Relaxed surfaces of CuRuO4 (Cmmm)

Miller indices refer to the conventional cell with roughly a = 6.4 Å, b = 6.4 Å, c = 3.0 Å. A slab's termination, or an adsorbate's site, needn't be the most stable one. Unless it was free, the lattice is the bulk crystal's, which may come from another functional.

A (201) slab (10 Cu, 40 O and 10 Ru atoms), relaxed in r2SCAN with the first 22 atoms held:
60
Lattice="5.4051 0 0 2.0004 10.2122 0 0 0 25.7289" pbc="T T F"
O 2.037 2.459 11.586
O 5.74 7.566 11.586
Cu 3.649 1.273 11.771
O 4.794 2.819 11.751
O 6.207 4.834 11.79
Cu 1.947 6.38 11.771
O 3.092 7.925 11.751
O 4.505 9.94 11.79
O 5.261 0.087 11.956
O 3.559 5.193 11.956
Ru 0.973 3.19 12.864
Ru 4.676 8.296 12.864
O 3.793 1.186 13.773
O 2.091 6.292 13.773
O 1.145 1.546 13.939
O 4.848 6.652 13.939
Cu 0 0 13.958
O 2.558 3.56 13.978
Cu 3.703 5.106 13.958
O 6.261 8.667 13.978
O 5.315 3.92 14.143
O 3.612 9.026 14.143
O 0.462 0.275 7.147
O 5.303 9.863 7.208
O 2.207 4.714 7.296
O 3.018 7.275 7.405
Cu 3.694 9.008 7.51
Ru 4.535 0.366 8.284
Ru 2.768 5.823 8.424
O 3.623 1.638 9.047
O 5.664 3.737 9.426
O 4.377 6.043 9.351
O 3.949 8.76 9.42
O 6.698 9.183 9.463
O 0.802 1.007 9.592
Cu 1.82 2.602 9.627
O 2.968 4.116 9.632
O 1.578 6.428 9.605
Cu 5.463 7.65 9.585
Ru 4.581 4.405 10.646
Ru 2.948 9.652 10.695
Ru 2.701 1.833 15.034
Ru 6.473 7.081 15.083
O 2.847 0.267 16.137
Cu 5.592 3.835 16.144
O 4.072 5.059 16.125
O 2.682 7.37 16.095
Cu 3.83 8.884 16.101
O 4.357 2.302 16.265
O 1.701 2.726 16.309
O 5.391 7.747 16.304
O 1.273 5.442 16.377
O 2.026 9.847 16.687
Ru 2.882 5.663 17.304
Ru 4.52 0.909 17.446
Cu 1.955 2.479 18.219
O 2.633 4.212 18.324
O 3.439 6.774 18.433
O 0.346 1.626 18.521
O 3.187 0.999 18.582
